Relaxed structures: amorphous Sb51Ge13S36

A learned potential made each cell by melting and quenching, and DFT then relaxed it at 0 K.

A cell of the glass, with its volume free (Ge13S35Sb50), relaxed in r2SCAN+rVV10:
98
Lattice="14.1821 0 0 0 14.1821 0 0 0 14.1821" pbc="T T T"
S 11.537 6.643 0.453
Sb 8.782 11.124 0.585
Sb 8.094 4.873 0.77
S 2.536 7.541 0.772
S 6.079 8.682 0.764
S 11.254 2.045 1.226
Sb 0.373 12.939 1.28
Ge 13.228 10.587 1.407
S 4.046 10.883 1.644
Ge 4.106 8.665 1.869
Ge 9.097 2.304 2.032
Sb 0.415 7.276 2.031
S 5.401 2.688 2.073
Sb 3.047 3.505 2.309
S 0.022 3.636 2.295
Sb 8.321 13.882 2.424
Sb 10.81 10.421 2.612
Sb 4.357 14.107 2.611
S 2.28 1.22 2.762
Sb 12.917 1.401 2.892
S 0.24 9.491 3.022
Sb 2.432 11.952 3.139
Sb 6.962 5.397 3.376
Sb 8.918 7.598 3.526
Sb 10.878 13.155 3.496
Sb 7.387 10.095 3.721
S 4.01 7.699 3.852
S 11.637 5.187 3.977
Ge 13.82 4.718 4.17
S 0.982 6.475 4.321
Sb 8.707 3.347 4.719
S 3.336 4.19 4.662
Ge 7.756 0.747 4.812
Sb 5.221 0.22 5.385
Sb 5.664 8.6 5.462
Sb 0.207 13.398 5.46
Sb 11.891 2.269 5.596
Ge 4.689 2.815 5.835
S 14.096 3.384 5.927
Sb 12.376 8.485 6.042
Ge 8.37 10.881 6.119
Sb 9.556 13.298 6.098
Sb 8.746 7.066 6.334
Sb 11.342 5.813 6.373
Sb 3.872 10.61 6.456
S 14.078 11.173 6.452
S 2.333 13.821 6.59
Sb 6.678 4.43 6.739
S 12.837 0.359 6.966
S 4.405 6.184 7.151
Sb 2.266 4.908 7.623
Sb 10.039 9.348 7.6
Sb 6.183 11.926 7.567
S 3.42 2.705 7.791
S 13.848 7.629 7.915
S 8.734 1.683 8.55
Ge 3.089 9.237 8.727
Sb 13.846 11.723 8.816
Sb 2.186 13.238 8.972
Ge 4.589 7.271 9.18
S 6.702 8.117 9.21
Sb 10.905 12.704 9.21
S 10.398 4.958 9.277
Sb 5.795 3.221 9.396
Sb 0.798 1.425 9.671
Sb 0.548 9.046 9.691
Ge 6.108 10.273 9.673
Sb 5.326 14.055 9.847
Sb 8.269 13.865 10.043
Ge 9.445 3.111 10.096
S 2.215 5.005 10.099
Ge 4.442 5.25 10.612
S 4.031 10.237 10.562
S 7.635 4.008 11.112
S 11.741 7.774 11.068
Sb 9.397 9.545 11.227
Sb 9.682 6.218 11.287
S 7.334 11.099 11.41
S 11.024 11.504 11.449
S 10.829 2.166 11.51
Sb 13.333 4.491 11.573
Sb 2.727 2.223 11.662
Sb 13.435 0.208 11.772
Sb 5.035 12.649 12.37
S 0.376 6.345 12.689
Sb 8.703 0.718 12.791
Sb 1.308 12.553 12.766
S 3.084 0.12 13.11
Ge 12.756 7.609 13.086
Sb 0.31 2.459 13.281
Sb 11.018 4.53 13.32
Sb 4.291 5.283 13.287
Sb 6.632 6.938 13.325
S 13.6 9.652 13.541
S 9.494 9.042 13.599
Sb 10.737 12.935 13.55
S 6.659 13.671 13.824
Sb 6.113 3.066 13.862

A cell of the glass, with its volume free (Ge13S37Sb52), relaxed in r2SCAN+rVV10:
102
Lattice="14.275 0 0 0 14.275 0 0 0 14.275" pbc="T T T"
Sb 5.667 10.421 0.057
Sb 2.309 11.633 0.323
Sb 13.972 12.852 0.622
S 9.913 3.695 0.701
S 8.935 12.229 0.836
S 7.46 9.004 1.014
S 12.829 5.817 1.074
Sb 10.232 0.026 1.218
S 1.565 3.762 1.166
Ge 2.6 0.993 1.27
Sb 2.339 7.236 1.327
S 13.305 10.189 1.526
Sb 6.693 13.108 1.473
Sb 6.366 4.888 1.602
Sb 9.101 5.82 1.743
S 3.388 13.078 1.937
Ge 13.87 4.143 2.154
S 12.763 2.242 2.297
Sb 1.536 9.759 2.434
Sb 7.957 1.278 2.601
Sb 4.719 7.586 3.032
Ge 8.543 9.968 2.96
S 14.083 13.229 3.048
S 4.187 10.035 3.324
Ge 1.297 0.641 3.411
S 4.633 1.911 3.358
S 7.869 7.872 3.904
Sb 11.99 8.224 3.868
Ge 10.877 10.797 3.87
Sb 10.952 13.655 3.941
Ge 11.219 2.337 4.109
Sb 6.737 11.692 4.057
S 0.217 4.758 4.203
Sb 3.857 4.042 4.49
Sb 11.1 5.296 4.515
Ge 0.385 2.504 4.884
Sb 8.29 13.961 5.009
Sb 4.676 0.145 5.094
Sb 0.299 8.667 5.099
S 2.249 14.011 5.27
Sb 3.535 7.204 5.661
Sb 8.863 6.651 5.821
S 12.745 1.877 5.869
Sb 3.581 10.112 5.924
S 9.728 10.705 5.901
S 14.231 10.953 5.948
Sb 6.286 3.895 6.007
Sb 10.845 8.613 6.532
Sb 2.342 2.896 6.738
Sb 12.439 4.903 7.066
Sb 6.155 10.464 7.214
Sb 9.9 1.745 7.321
Sb 5.802 6.465 7.292
Sb 4.922 1.817 7.533
Sb 1.671 5.465 7.843
S 0.086 8.12 8.039
S 5.197 12.638 8.015
S 1.579 13.318 8.315
Sb 0.203 10.603 8.384
Sb 11.734 14.095 8.595
S 2.711 10.005 8.719
S 7.919 1.457 8.803
S 8.583 12.312 8.824
S 8.709 5.178 8.915
Sb 10.759 3.806 9.141
Sb 12.364 7.019 9.06
Ge 3.304 12.141 9.097
S 13.49 1.47 9.164
S 8.718 8.709 9.308
Sb 3.901 6.215 9.496
Sb 6.293 8.895 9.751
S 11.682 10.565 9.946
Sb 14.168 4.9 10.038
Ge 9.468 10.659 10.069
Sb 5.282 3.82 10.208
Ge 8.595 14.119 10.219
S 2.413 1.83 10.393
Sb 0.758 0.047 10.471
S 10.711 0.143 10.823
Sb 4.665 0.657 10.914
Ge 7.893 4.353 10.965
S 3.479 12.622 11.275
Sb 6.508 11.269 11.613
S 0.335 10.315 11.916
Sb 13.202 8.192 12.014
S 7.36 14.262 11.996
S 7.232 6.55 12.122
Sb 12.55 11.668 12.069
Sb 1.137 6.316 12.24
S 8.897 10.887 12.178
S 10.918 5.939 12.29
Sb 4.346 3.974 12.87
S 12.795 2.884 13.047
Sb 0.933 3.493 13.037
Sb 3.865 8.293 13.372
Sb 9.237 7.443 13.521
Ge 5.54 6.241 13.677
Sb 6.924 2.874 13.812
S 0.98 0.526 13.942
Sb 4.867 0.827 13.911
Ge 11.645 4.556 13.891
Sb 11.667 9.601 14.079

A cell of the glass, with its volume free (Ge13S35Sb50), relaxed in r2SCAN+rVV10:
98
Lattice="14.0777 0 0 0 14.0777 0 0 0 14.0777" pbc="T T T"
S 12.057 1.497 0.02
S 8.656 0.324 0.133
S 6.906 3.737 0.137
Sb 2.863 12.365 0.113
Sb 11.926 3.905 0.809
S 4.696 6.429 0.868
Ge 6.833 13.359 0.854
S 5.119 0.645 0.953
Sb 11.577 9.956 1.038
Sb 11.899 7.022 1.063
Ge 3.34 4.713 1.192
Ge 3.479 8.369 1.162
Sb 8.626 2.53 1.341
Sb 9.101 6.533 1.422
S 1.221 5.236 1.508
S 1.459 1.45 1.555
Sb 8.799 9.403 1.668
Sb 13.216 0.507 1.948
S 1.653 8.097 2.453
S 4.711 9.669 2.515
S 1.518 11.642 2.627
S 3.926 3.333 2.837
S 7.245 12.436 2.859
S 7.154 2.077 3.271
Sb 13.138 3.034 3.388
Sb 2.916 13.526 3.505
Sb 12.551 6.369 3.748
S 10.217 0.258 3.829
Sb 12.142 10.845 3.863
Ge 7.971 0.17 4.003
S 6.914 5.344 3.997
Sb 2.617 9.815 3.957
Ge 4.881 4.549 4.422
Sb 6.105 7.575 4.738
S 0.893 13.925 4.842
Sb 10.722 2.508 4.856
Sb 9.529 10.089 4.875
S 3.887 6.466 4.993
Sb 10.034 7.105 4.95
Sb 13.654 8.679 5.068
S 4.2 12.099 5.094
Sb 1.05 2.07 5.948
S 4.712 2.842 5.877
S 7.023 0.094 6.006
Sb 12.025 12.943 6.329
Sb 7.265 11.815 6.846
Sb 12.475 1.636 7.034
S 7.994 3.92 7.104
Ge 8.574 6.1 7.068
S 6.875 7.559 7.144
Sb 1.131 5.372 7.205
S 12.755 5.123 7.347
Sb 11.73 7.763 7.313
Sb 2.966 11.926 7.257
Sb 3.701 9.069 7.368
S 9.998 9.803 7.357
Sb 13.769 11.042 7.526
Ge 5.856 3.589 7.647
Sb 9.34 13.446 8.199
S 4.584 5.285 8.341
Sb 2.368 1.146 8.354
Sb 1.443 7.89 8.704
Ge 11.173 11.356 8.712
S 9.74 6.546 8.895
Sb 5.412 12.474 8.92
S 5.911 1.915 9.099
Sb 10.262 2.448 9.065
Sb 1.87 3.828 9.565
Sb 0.048 0.146 9.785
Sb 11.792 4.818 9.932
Sb 4.679 9.875 9.919
Sb 1.092 11.508 10.004
Sb 6.834 8.009 10.351
S 13.734 3.199 10.514
Sb 7.763 2.394 10.687
Sb 5.266 5.532 10.69
Sb 8.419 13.651 10.956
Sb 11.108 0.529 11.069
Sb 2.851 7.133 11.15
Sb 13.058 9.894 11.081
Sb 9.405 10.12 11.275
Sb 0.132 6.393 11.881
S 3.444 13.563 11.963
Ge 1.347 0.261 12.087
S 10.469 8.003 12.072
S 10.538 4.341 12.37
Sb 8.859 6.125 12.572
Sb 11.421 11.75 12.578
S 6.429 8.288 12.85
Sb 2.996 9.695 12.964
Ge 5.619 1.998 13.167
S 3.487 3.38 13.381
Ge 7.732 10.048 13.379
Ge 1.406 2.294 13.54
Sb 0.259 8.863 13.452
S 6.186 11.728 13.528
S 0.488 12.791 13.515
Ge 0.184 4.44 13.731

A cell of the glass, with its volume free (Ge13S37Sb52), relaxed in r2SCAN+rVV10:
102
Lattice="14.3087 0 0 0 14.3087 0 0 0 14.3087" pbc="T T T"
Ge 3.824 7.37 0.062
Sb 5.37 3.953 0.204
Sb 3.812 13.846 0.308
S 1.011 11.401 0.514
Sb 9.12 1.42 1.046
S 9.11 12.096 0.975
S 1.704 0.793 1.126
Ge 7.774 10.266 1.381
S 5.389 8.259 1.452
Sb 1.733 6.601 1.591
S 9.229 8.559 1.645
Sb 14.039 8.869 1.603
Sb 3.232 11.27 1.567
Sb 13.121 2.791 1.746
S 3.562 4.344 1.814
S 5.543 1.717 2.233
Sb 10.437 3.793 2.223
Sb 12.575 6.38 2.298
Sb 6.378 6.309 2.561
S 12.858 13.129 2.75
Ge 6.206 13.801 2.946
Sb 10.932 9.812 3.065
Ge 9.752 14.196 3.381
Ge 12.949 0.891 3.605
S 2.717 7.684 3.617
Ge 7.177 2.733 3.728
Sb 0.036 4.548 3.701
Sb 6.422 10.624 3.659
Ge 3.925 1.873 4.074
Sb 2.262 12.281 4.113
Sb 0.292 10.061 4.25
Sb 4.143 5.842 4.377
Sb 10.895 7.275 4.441
S 7.788 0.507 4.506
Sb 9.117 11.582 4.481
S 4.533 13.894 4.55
Sb 7.314 8.009 4.706
S 11.025 1.216 4.76
Sb 12.562 11.97 4.938
S 0.346 0.976 5.039
S 5.651 2.923 5.458
S 3.554 10.864 5.713
Sb 12.696 4.084 6.035
S 5.271 7.511 6.034
Sb 8.691 4.948 6.099
Ge 0.055 13.471 6.527
Sb 1.787 9.373 6.615
Sb 12.761 6.958 6.663
S 9.05 11.34 6.898
Sb 6.791 12.798 7.319
Sb 1.997 5.423 7.414
Sb 8.389 2.364 7.468
Sb 6.049 5.16 7.567
Sb 0.505 3.004 7.704
S 4.539 0.18 7.821
S 12.716 0.289 7.773
Sb 10.247 6.427 8.009
Sb 12.176 10.486 7.96
Sb 8.228 8.671 8.069
S 5.938 10.658 8.275
Ge 3.025 12.786 8.635
Sb 0.588 11.111 8.725
S 10.346 2.605 8.95
S 6.76 3.191 9.108
S 3.677 4.918 9.143
Sb 11.4 13.089 9.058
S 6.807 6.923 9.35
Sb 14.174 5.312 9.371
S 7.732 13.774 9.362
Sb 4.351 1.388 9.976
Ge 10.195 4.579 10.02
Sb 0.65 8.518 9.964
S 8.837 9.718 10.171
Ge 11.11 9.704 10.297
Sb 4.706 11.279 10.331
S 2.322 14.229 10.406
Sb 3.308 7.794 10.786
Ge 5.944 13.631 10.76
Sb 7.836 5.352 11.105
S 12.928 12.899 11.135
Sb 11.687 7.344 11.301
Sb 1.984 5.23 11.358
S 9.405 12.439 11.714
Sb 10.62 1.356 11.838
Sb 12.086 3.923 11.871
S 0.388 1.835 12.279
Sb 11.507 11.375 12.41
Sb 2.202 12.52 12.535
Sb 13.96 8.462 12.745
Sb 8.233 2.742 12.822
Sb 9.21 7.38 12.809
S 4.947 5.944 13.034
S 3.045 8.952 12.979
S 6.642 13.958 12.95
S 4.034 2.367 13.077
S 0.364 6.169 13.194
Ge 7.977 12.194 13.368
S 6.761 10.334 13.659
Sb 0.091 14.088 13.68
Sb 10.076 4.783 13.815
Sb 1.792 2.995 13.937
S 11.1 0.564 14.193

A cell of the glass, with its volume free (Ge13S35Sb50), relaxed in r2SCAN+rVV10:
98
Lattice="13.9898 0 0 0 13.9898 0 0 0 13.9898" pbc="T T T"
Sb 13.09 13.074 0.019
S 4.902 7.702 0.131
S 8.043 3.249 0.501
Ge 7.239 8.514 0.573
Ge 0.902 8.709 0.638
Sb 4.785 5.225 0.753
S 12.714 8.693 1.002
S 1.667 10.797 0.976
Sb 5.695 13.677 1.023
Sb 10.996 0.737 1.24
Ge 9.189 4.98 1.4
S 4.759 2.009 1.464
Sb 0.818 3.097 1.607
S 1.922 7.249 1.941
Sb 4.021 8.722 2.323
S 7.431 5.819 2.534
S 0.238 13.378 2.484
S 10.853 4.018 2.612
Sb 13.071 5.271 2.576
S 7.682 13.987 2.585
Ge 13.11 1.386 2.715
S 6.872 9.532 2.668
Sb 10.389 11.734 3.01
S 4.613 12.508 2.954
Sb 2.996 1.884 3.185
Sb 10.076 8.852 3.572
Sb 13.172 11.25 3.555
S 4.762 7.025 3.867
Ge 7.029 7.659 4.079
S 12.486 8.403 4.218
Ge 6.351 13.278 4.182
Sb 6.275 3.058 4.271
S 3.897 3.863 4.28
Sb 9.712 1.43 4.673
Sb 13.723 4.376 5.241
Sb 1.865 9.199 5.182
Sb 2.121 13.014 5.248
Sb 12.616 1.693 5.343
S 5.759 0.967 5.526
Sb 9.687 5.481 5.553
S 7.337 11.825 5.554
Sb 9.71 12.604 5.688
S 1.748 6.826 5.798
Sb 13.386 12.313 6.284
Ge 12.113 8.365 6.445
Sb 9.614 9.323 6.407
Sb 4.46 9.833 6.393
Sb 2.172 1.582 6.541
S 3.903 12.235 6.835
Sb 9.117 3.03 6.993
Sb 6.454 4.135 6.975
Sb 3.849 6.375 7.002
Sb 12.041 5.779 7.133
Sb 7.957 6.972 7.254
Sb 0.167 9.782 7.454
Sb 4.646 2.316 8.39
S 10.748 0.203 8.58
Sb 2.609 4.35 8.604
Sb 3.323 8.681 8.787
Sb 1.003 0.416 8.89
S 7.17 9.915 9.138
Sb 2.353 11.815 9.126
Sb 12.851 3.352 9.294
S 10.593 10.461 9.408
Sb 12.172 12.399 9.443
Sb 9.699 6.369 9.636
Sb 8.488 13.97 9.577
Sb 9.932 3.526 9.802
Sb 13.916 5.892 10.143
S 5.873 6.221 10.143
Ge 8.64 11.284 10.209
S 4.489 12.379 10.28
S 2.496 1.536 10.613
Sb 5.59 8.725 10.658
Sb 6.472 3.116 10.787
Sb 3.438 6.007 10.792
Sb 13.321 9.329 11.261
S 12.162 7.152 11.434
S 1.047 11.826 11.368
Ge 3.99 0.144 11.565
S 11.421 12.769 11.815
Ge 9.762 0.387 11.892
S 6.061 0.931 11.932
Sb 13.468 2.044 11.871
Sb 8.229 6.703 12.275
S 1.375 8.389 12.444
Sb 3.253 3.885 12.66
Sb 0.423 4.645 12.748
Ge 8.564 11.214 12.707
Sb 2.872 11.001 12.793
Sb 10.861 2.622 12.896
Ge 6.8 4.531 13.062
S 6.576 10.534 13.418
S 3.143 13.43 13.539
Ge 12.188 10.418 13.563
S 8.662 13.3 13.552
S 9.99 9.779 13.666
S 10.133 6.24 13.836

A cell of the glass, with its volume free (Ge13S37Sb52), relaxed in r2SCAN+rVV10:
102
Lattice="14.3028 0 0 0 14.3028 0 0 0 14.3028" pbc="T T T"
S 8.947 5.021 0.188
Sb 1.569 3.985 0.478
Sb 0.193 8.582 0.508
S 11.103 13.622 0.611
Ge 9.863 11.777 0.686
Sb 9.839 8.204 1.074
Sb 4.013 7.142 1.197
S 11.293 10.188 1.299
Sb 2.506 10.209 1.401
Sb 6.024 2.645 1.526
Sb 2.78 0.631 1.725
Sb 0.848 12.713 1.778
S 9.537 1.918 1.962
S 8.192 11.977 2.125
Sb 3.855 4.403 2.245
S 12.004 4.573 2.248
Sb 7.334 9.156 2.257
Sb 8.319 4.294 2.483
Ge 14.261 4.833 2.48
S 6.852 6.577 2.567
S 13.106 1.171 2.758
Sb 12.201 13.149 2.803
Ge 11.384 2.567 3.043
Sb 4.834 13.195 2.994
Sb 14.117 7.412 3.101
S 2.251 7.211 3.419
Sb 6.097 1.245 4.12
S 0.611 3.858 4.425
Ge 9.085 11.568 4.389
Sb 1.226 13.908 4.547
Ge 6.929 6.726 4.832
S 6.797 11.626 5.028
S 9.333 13.93 4.972
Sb 2.547 5.32 5.08
S 2.814 10.373 5.058
S 10.836 2.938 5.172
Sb 11.081 6.418 5.228
Ge 3.37 12.547 5.247
S 4.164 2.096 5.429
S 7.147 4.561 5.409
S 8.337 8.242 5.423
Sb 0.383 10.028 5.409
S 4.965 7.399 5.616
S 13.855 12.405 5.57
S 11.574 8.76 5.918
Sb 12.548 1.489 6.28
S 1.185 6.817 6.5
Sb 7.264 13.323 6.754
Ge 10.63 14.006 6.848
Sb 13.386 5.596 6.889
Sb 6.072 9.033 7.151
Sb 8.567 4.152 7.438
Sb 11.081 11.466 7.412
Sb 1.446 0.989 7.45
S 10.229 5.935 7.507
Sb 5.446 2.402 7.566
Ge 12.846 8.096 7.67
Sb 4.511 12.616 7.744
S 0.133 9.705 7.84
Sb 4.386 5.016 8.348
S 9.323 0.838 8.38
S 3.849 8.623 8.412
S 12.329 2.388 8.546
Sb 8.499 11.381 8.637
Sb 0.81 12.843 8.84
S 7.351 7.844 8.892
Sb 0.363 3.156 8.956
Ge 6.915 5.655 8.999
Sb 3.711 0.743 9.147
S 11.674 8.316 9.607
Sb 12.339 12.859 9.594
Sb 3.481 10.602 9.696
S 0.563 6.47 10.307
Sb 9.2 13.633 10.342
S 6.807 2.204 10.778
S 5.684 10.81 10.897
Sb 6.32 14.046 10.907
Sb 3.435 4.37 10.961
Ge 13.341 7.903 11.044
S 9.616 4.056 11.194
Sb 12.031 4.815 11.395
Sb 0.722 1.972 11.536
Sb 7.732 5.71 11.54
S 0.123 9.781 11.535
Sb 1.787 13.577 11.548
Sb 12.323 1.02 11.612
Sb 2.695 7.133 11.555
Sb 12.332 11.088 11.858
Sb 5.832 3.719 12.481
Sb 8.94 8.925 12.645
S 12.208 6.917 12.75
S 8.969 11.436 12.98
Ge 5.258 10.999 13.134
Sb 13.689 13.278 13.2
S 3.013 10.693 13.301
S 5.458 7.137 13.357
Sb 3.923 0.81 13.486
Sb 9.519 2.777 13.676
Sb 12.38 3.058 13.667
Sb 6.216 13.471 13.802
Ge 6.584 9.01 13.925
Ge 1.862 6.601 14.045
